Relaxed structures: ZrW2O8

In ZrW2O8, every Zr atom was replaced by Ti or Hf. Each began in the structure of ZrW2O8, and the atoms and the lattice relaxed within its symmetry.

ZrW2O8 (C2/m), relaxed in rVV10 (doubtful):
{"group": "C2/m", "cell": {"a": 10.38, "b": 5.986, "c": 5.691, "beta": 90.07}, "sites": [["O", "4i", 0.1675, 0, 0.7948], ["O", "4i", 0.1679, 0.5, 0.6138], ["O", "8j", 0.0829, 0.2506, 0.2083], ["W", "4i", 0.1667, 0.5, 0.3071], ["Zr", "2a", 0, 0, 0]]}

HfW2O8 (C2/m), unstable to distortion according to a learned potential, relaxed in rVV10 (doubtful):
{"group": "C2/m", "cell": {"a": 10.349, "b": 5.925, "c": 5.753, "beta": 90.57}, "sites": [["Hf", "2a", 0, 0, 0], ["O", "4i", 0.1716, 0, 0.8142], ["O", "4i", 0.1772, 0.5, 0.6073], ["O", "8j", 0.0771, 0.2506, 0.2139], ["W", "4i", 0.1663, 0.5, 0.3043]]}

TiW2O8 (C2/m), held on the lattice of ZrW2O8, relaxed in rVV10 (doubtful):
{"group": "C2/m", "cell": {"a": 10.4, "b": 5.973, "c": 5.677, "beta": 90.37}, "sites": [["O", "4i", 0.1635, 0, 0.8153], ["O", "4i", 0.1694, 0.5, 0.585], ["O", "8j", 0.082, 0.2458, 0.1867], ["Ti", "2a", 0, 0, 0], ["W", "4i", 0.1679, 0.5, 0.2783]]}
